Relaxed surfaces of Ca2MnSnO6 (P21/c)

Miller indices refer to the conventional cell with roughly a = 5.4 Å, b = 5.5 Å, c = 9.4 Å, beta = 125.1°. A slab's termination, or an adsorbate's site, needn't be the most stable one. Unless it was free, the lattice is the bulk crystal's, which may come from another functional.

A (001) slab (8 Ca, 4 Mn, 24 O and 4 Sn atoms, net moment 12 μB), relaxed in r2SCAN+U with the first 15 atoms held:
40
Lattice="5.3863 0 0 0 5.4984 0 0 0 28.8731" pbc="T T F"
O 2.264 2.893 11.489
O 3.795 1.182 12.97
O 4.29 3.836 12.985
Sn 0.057 0 13.333
Mn 2.75 2.749 13.333
O 1.21 1.662 13.681
O 1.704 4.316 13.696
Ca 2.696 0.268 15.248
O 3.236 2.606 15.177
Ca 0.13 3.017 15.252
O 4.976 5.355 15.323
O 1.121 1.567 16.804
O 1.615 4.411 16.819
Mn 0.075 0 17.167
Sn 2.769 2.749 17.167
O 3.089 2.605 7.502
O 5.039 5.359 7.646
Ca 2.817 0.28 7.773
Ca 5.321 3.064 7.77
O 1.037 1.593 9.152
O 1.588 4.436 9.157
Mn 0.031 0.005 9.466
Sn 2.703 2.753 9.488
O 3.838 1.044 9.811
O 4.395 3.9 9.823
O 0.512 0.147 11.357
Ca 5.366 2.471 11.431
Ca 2.787 5.227 11.446
O 3.911 1.091 17.54
O 4.407 3.927 17.554
O 0.557 0.137 18.999
Ca 5.354 2.488 19.183
O 2.271 2.878 19.158
Ca 2.853 5.266 19.179
O 3.894 1.244 20.698
O 4.234 3.902 20.693
Mn 2.66 2.729 20.92
Sn 0.118 5.455 20.984
O 1.211 1.666 21.296
O 1.741 4.309 21.325

A (111) slab (16 Ca, 8 Mn, 48 O and 8 Sn atoms, net moment 24 μB), relaxed in r2SCAN+U:
80
Lattice="7.697 0 0 -0.1849 10.8438 0 0 0 25.6658" pbc="T T F"
O 3.755 3.636 7.704
O 3.586 9.057 7.731
O 0.187 1.614 7.842
O 7.45 7.022 7.85
O 5.758 10.766 8.26
Ca 5.655 8.275 8.521
Ca 5.926 2.694 8.618
Ca 1.666 8.198 8.591
O 5.891 5.041 8.737
Ca 2.075 2.549 8.821
Sn 3.824 5.243 8.785
O 1.89 5.885 8.813
Sn 3.788 10.671 8.809
Mn 7.692 0.219 8.853
Mn -0.047 5.623 8.872
O 1.927 0.033 9.08
O 0.342 3.844 9.726
O 7.374 9.242 9.749
O 4.15 1.631 9.765
O 4.292 6.942 9.907
O 7.25 1.1 10.339
O 3.551 4.236 10.535
O 7.459 6.362 10.498
O 4.106 9.669 10.524
O 1.981 8.081 10.95
Ca 1.826 5.572 11.318
O 2.04 2.186 11.408
Sn 0.057 2.75 11.426
Ca 5.523 5.496 11.408
Mn 3.888 2.648 11.474
O 5.744 3.157 11.515
Mn 3.819 8.08 11.475
Sn -0.019 8.165 11.454
Ca 2.102 10.727 11.54
Ca 5.805 10.659 11.721
O 5.676 8.101 11.957
O 4.238 1.075 12.525
O 3.537 6.497 12.537
O 0.206 9.881 12.546
O 0.494 4.3 12.693
O 3.355 9.185 12.973
O 7.492 1.565 13.141
O 3.643 3.604 13.12
O 0.312 6.987 13.129
O 5.87 5.384 13.709
Ca 5.741 2.826 13.945
Ca 1.746 2.757 14.126
Sn 3.867 5.32 14.212
Mn 0.03 5.404 14.191
O 5.802 10.328 14.151
Sn 3.792 10.735 14.24
Mn -0.039 10.837 14.191
O 1.994 0.455 14.258
Ca 2.023 7.913 14.348
Ca 6.023 7.989 14.258
O 1.868 5.404 14.716
O 7.44 3.816 15.142
O 0.298 9.248 15.131
O 4.087 7.122 15.168
O 4.48 1.541 15.327
O 7.253 6.542 15.758
O 7.581 1.01 15.901
O 4.172 4.243 15.917
O 3.507 9.641 15.939
O 2.107 2.608 16.586
Ca 1.958 0.092 16.845
Mn 4.038 2.422 16.813
Mn 3.896 7.862 16.794
Sn 0.061 2.814 16.856
O 1.959 7.6 16.852
Sn 0.025 8.242 16.88
O 5.655 8.443 16.928
Ca 5.62 10.791 17.048
Ca 5.891 5.21 17.145
Ca 2.183 5.286 17.075
O 5.788 2.718 17.405
O 3.847 1.027 17.824
O 4.096 6.463 17.816
O 0.263 4.428 17.935
O 0.093 9.849 17.961

A (10-1) slab (8 Ca, 4 Mn, 24 O and 4 Sn atoms, net moment 12 μB), relaxed in r2SCAN+U:
40
Lattice="5.4984 0 0 0 7.6672 0 0 0 25.4022" pbc="T T F"
O 3.648 3.764 7.672
O 3.883 0.111 7.817
O 0.199 5.851 8.165
Ca 2.669 5.782 8.335
Ca 2.619 1.914 8.577
Sn 5.297 3.902 8.706
Mn 5.34 7.624 8.749
O 0.227 1.882 8.852
O 1.665 7.434 9.637
O 1.607 4.167 9.764
O 4.57 7.427 10.361
O 4.359 4.2 10.451
O 2.938 2.017 10.855
Sn 2.75 0.021 11.329
Ca 0.32 5.743 11.337
Ca 5.285 1.957 11.367
Mn 2.751 3.849 11.361
O 2.604 5.702 11.819
O 1.179 3.493 12.406
O 1.077 0.374 12.478
O 3.826 3.5 12.924
O 3.928 0.38 12.996
O 5.353 5.839 13.583
Mn 0.002 0.024 14.041
Ca 2.536 1.917 14.036
Sn 0 3.853 14.073
Ca 3.069 5.798 14.065
O 0.189 1.856 14.547
O 1.82 4.113 15.041
O 1.61 7.34 14.951
O 4.357 7.374 15.638
O 4.414 4.107 15.765
O 2.976 1.991 16.55
Mn 2.591 3.917 16.653
Sn 2.548 7.638 16.696
Ca 5.368 1.96 16.825
Ca 5.419 5.759 17.067
O 2.948 5.689 17.238
O 1.134 3.763 17.586
O 0.899 0.109 17.73

A (010) slab (8 Ca, 4 Mn, 24 O and 4 Sn atoms, net moment 12 μB), relaxed in r2SCAN+U:
40
Lattice="5.3863 0 0 -0.0377 7.6671 0 0 0 25.6318" pbc="T T F"
O 0.939 0.096 7.666
O 1.123 3.66 7.809
Ca 0.097 5.707 8.398
O 3.15 2.004 8.491
Sn 2.561 0.081 8.739
Ca 0.005 1.899 8.807
Mn 2.537 3.761 8.806
O 2.402 5.673 8.762
O 4.308 4.128 9.693
O 4.273 7.336 9.777
O 1.74 3.53 10.405
O 1.557 0.366 10.465
Ca 2.752 5.773 11.136
O 4.888 1.847 11.263
Mn 5.364 0.033 11.429
Sn 5.335 3.829 11.411
O 0.423 5.833 11.514
Ca 2.632 1.914 11.804
O 3.766 7.344 12.518
O 3.675 4.192 12.595
O 1 0.359 13.036
O 1.092 3.511 13.114
Ca 5.306 5.747 13.828
O 3.135 2 14.118
Mn 2.652 3.867 14.202
Sn 2.623 7.662 14.221
O 2.176 5.68 14.369
Ca 0.077 1.939 14.496
O 4.231 4.2 15.167
O 4.414 7.363 15.227
O 1.634 0.294 15.939
O 1.599 3.503 15.855
Ca 2.68 5.733 16.825
Mn 5.211 7.594 16.826
O 5.114 1.839 16.87
Sn 5.235 3.915 16.893
O 0.438 5.838 17.141
Ca 2.809 1.873 17.234
O 3.797 7.493 17.823
O 3.613 3.929 17.966

A (11-3) slab (16 Ca, 8 Mn, 48 O and 8 Sn atoms, net moment 24 μB), relaxed in r2SCAN+U:
80
Lattice="7.697 0 0 0.1321 10.882 0 0 0 25.4622" pbc="T T F"
O 3.926 3.694 7.644
O 3.711 9.113 7.605
O 7.406 1.586 7.727
O 7.505 7.093 7.777
O 1.797 5.519 8.196
Ca 1.853 8.019 8.371
Ca 1.938 2.78 8.532
Ca 5.638 8.103 8.557
O 1.813 0.472 8.695
Ca 5.788 2.876 8.702
O 5.939 10.473 8.685
Sn 3.864 10.713 8.706
Mn 7.586 0.227 8.759
Sn 3.759 5.274 8.771
Mn 7.723 5.664 8.762
O 5.792 5.486 9.003
O 0.139 3.819 9.565
O 3.525 7.065 9.746
O 0.492 9.344 9.722
O 4.149 1.568 9.758
O 3.27 4.143 10.347
O 0.324 6.431 10.348
O 7.356 1.011 10.361
O 3.685 9.745 10.478
O 5.768 8.148 10.884
Ca 5.69 10.728 11.235
Sn 7.674 2.784 11.331
O 5.656 3.217 11.303
Ca 1.789 10.781 11.272
O 1.959 2.19 11.422
Mn 3.799 2.676 11.361
Mn 3.92 8.123 11.392
Sn 7.772 8.208 11.359
Ca 6.033 5.543 11.471
Ca 2.095 5.631 11.623
O 2.065 8.116 11.863
O 4.163 6.491 12.38
O 4.25 1.199 12.516
O 0.34 4.415 12.501
O 7.444 9.881 12.505
O 7.349 6.953 12.947
O 3.561 3.737 12.961
O 4.287 9.153 12.957
O 7.435 1.661 13.082
O 1.836 0.036 13.599
Ca 1.806 2.52 13.839
Ca 5.565 2.609 13.991
O 1.943 5.961 14.04
Mn 7.678 0.029 14.07
Sn 3.925 5.367 14.131
Mn 0.103 5.476 14.101
Sn 3.959 10.825 14.104
O 5.943 4.935 14.159
Ca 2.245 8.252 14.19
Ca 6.04 8.305 14.227
O 5.83 0.003 14.578
O 0.348 9.288 14.985
O 3.577 1.721 15.114
O 0.631 4.008 15.115
O 4.243 7.141 15.101
O 0.376 1.086 15.716
O 7.449 6.584 15.704
O 3.542 9.69 15.74
O 3.762 4.333 15.897
O 5.806 2.665 16.459
Mn 3.875 2.488 16.701
Sn 0.142 2.877 16.691
Mn 4.013 7.925 16.703
Ca 5.81 5.276 16.76
O 2.088 7.68 16.767
Sn 0.169 8.321 16.756
O 5.792 8.561 16.777
Ca 5.961 0.049 16.906
Ca 1.963 5.372 16.93
Ca 2.049 0.133 17.091
O 2.104 2.633 17.267
O 4.093 1.058 17.685
O 4.193 6.566 17.736
O 7.673 4.458 17.819
O 0.322 9.921 17.858

A (11-1) slab (12 Ca, 6 Mn, 36 O and 6 Sn atoms, net moment 18 μB), relaxed in r2SCAN+U with the first 20 atoms held:
60
Lattice="7.6672 0 0 0.0265 7.697 0 0 0 25.3131" pbc="T T F"
O 5.874 7.307 11.358
O 3.516 5.542 11.45
O 0.394 5.683 11.458
O 2.027 3.254 11.559
Sn 0.04 3.69 11.799
Mn 3.873 3.69 11.799
Mn 0.053 7.538 11.799
Sn 3.887 7.538 11.799
O 5.72 4.126 12.039
O 7.353 1.697 12.139
O 4.231 1.838 12.147
O 1.873 0.072 12.24
Ca 1.967 5.721 13.49
Ca 1.959 1.962 13.581
O 7.362 7.152 13.643
O 3.533 3.992 13.661
O 0.411 3.997 13.802
O 4.24 7.157 13.784
Ca 5.787 1.49 13.865
Ca 5.806 5.428 13.955
O 5.876 3.588 7.489
O 3.515 1.745 7.663
O 0.331 1.905 7.681
O 2.007 7.261 7.721
Sn 3.922 3.716 7.973
Mn 7.611 3.686 8.027
Sn 7.681 7.622 7.99
Mn 3.817 7.655 8.058
O 5.666 0.169 8.218
O 1.893 3.931 8.254
O 7.499 5.615 8.3
O 4.064 5.733 8.296
Ca 1.93 1.95 9.56
Ca 1.941 5.799 9.628
O 3.503 0.242 9.822
O 7.321 3.39 9.792
Ca 5.774 5.482 9.915
O 0.361 0.252 9.977
O 4.237 3.376 9.951
Ca 5.784 1.623 10.061
O 3.486 1.632 15.336
O 0.415 1.762 15.346
O 5.858 3.346 15.29
O 2.059 7.032 15.392
Mn 0.053 3.603 15.692
Sn 3.841 3.626 15.674
Sn 0.06 7.457 15.659
Mn 3.895 7.487 15.674
O 5.716 0.204 15.852
O 7.358 5.458 15.96
O 4.24 5.624 16.024
O 1.881 3.886 16.169
Ca 1.902 1.736 17.287
Ca 2.074 5.905 17.345
O 3.581 0.042 17.504
Ca 5.723 1.662 17.519
O 7.37 3.286 17.519
Ca 5.857 5.058 17.544
O 0.4 7.644 17.649
O 4.221 3.373 17.673

A (012) slab (16 Ca, 8 Mn, 48 O and 8 Sn atoms, net moment 24 μB), relaxed in r2SCAN+U with the first 30 atoms held:
80
Lattice="5.3863 0 0 -0.0377 13.4057 0 0 0 27.2899" pbc="T T F"
O 2.226 5.745 11.395
Ca 0.054 12.59 11.408
O 3.757 3.495 11.632
O 1.045 10.514 11.852
O 3.846 9.714 12.161
O 1.172 3.482 12.489
Ca 2.766 7.703 12.674
O 4.938 1.062 12.803
Mn 2.712 4.573 12.826
O 0.486 8.084 12.848
Sn 2.693 11.276 12.826
Ca 2.658 1.443 12.977
O 4.252 5.664 13.162
O 1.54 12.838 13.491
O 4.341 12.038 13.799
O 1.667 5.651 14.02
Ca 5.332 9.961 14.243
O 3.198 3.401 14.256
Mn 0.038 0.125 14.398
Sn 0.019 6.828 14.398
O 2.226 10.256 14.54
Ca 0.092 3.695 14.553
O 3.757 8.005 14.776
O 1.083 1.618 14.997
O 3.884 0.818 15.305
O 1.172 7.992 15.634
Ca 2.766 12.214 15.819
O 4.938 5.572 15.948
Sn 2.731 2.381 15.97
Mn 2.712 9.083 15.97
O 0.601 10.057 7.034
O 5.262 3.361 7.148
Ca 0.033 1.246 8.041
O 3.105 8.139 8.221
Ca -0.02 8.189 8.178
Sn 5.286 11.334 8.219
O 3.879 12.679 8.239
O 2.263 1.315 8.329
Mn 5.306 4.581 8.282
O 0.917 6.067 8.663
O 3.768 5.152 9.025
O 1.24 12.359 9.272
Mn 2.731 0.131 9.603
Ca 2.733 3.135 9.607
Sn 2.66 6.812 9.579
O 0.496 3.529 9.694
O 4.888 10.014 9.687
Ca 2.6 10.17 9.843
O 4.271 1.232 10.011
O 1.442 8.293 10.381
O 4.285 7.528 10.74
O 1.665 1.126 10.885
O 3.196 12.251 11.061
Ca 5.334 5.53 11.161
Sn 0.021 2.325 11.297
Mn 5.357 9 11.277
Ca 2.668 5.915 16.078
O 0.513 12.599 16.062
O 4.242 10.194 16.277
O 1.545 3.93 16.615
O 4.32 3.118 16.965
O 1.705 10.106 17.192
Ca 0.002 1.167 17.345
O 3.175 7.878 17.437
Ca 0.032 8.213 17.583
Sn 0.053 11.283 17.634
O 2.239 1.353 17.673
Mn 0.052 4.551 17.651
O 3.974 12.684 17.969
O 0.996 6.133 18.173
O 3.756 5.214 18.582
O 1.439 12.206 18.931
Mn 2.722 0.082 18.963
Ca 2.707 3.222 19.027
O 0.476 3.501 18.993
O 4.92 9.971 19.007
Sn 2.661 6.751 19.06
Ca 2.7 10.078 19.325
O 3.042 1.212 20.13
O 2.352 8.114 20.315
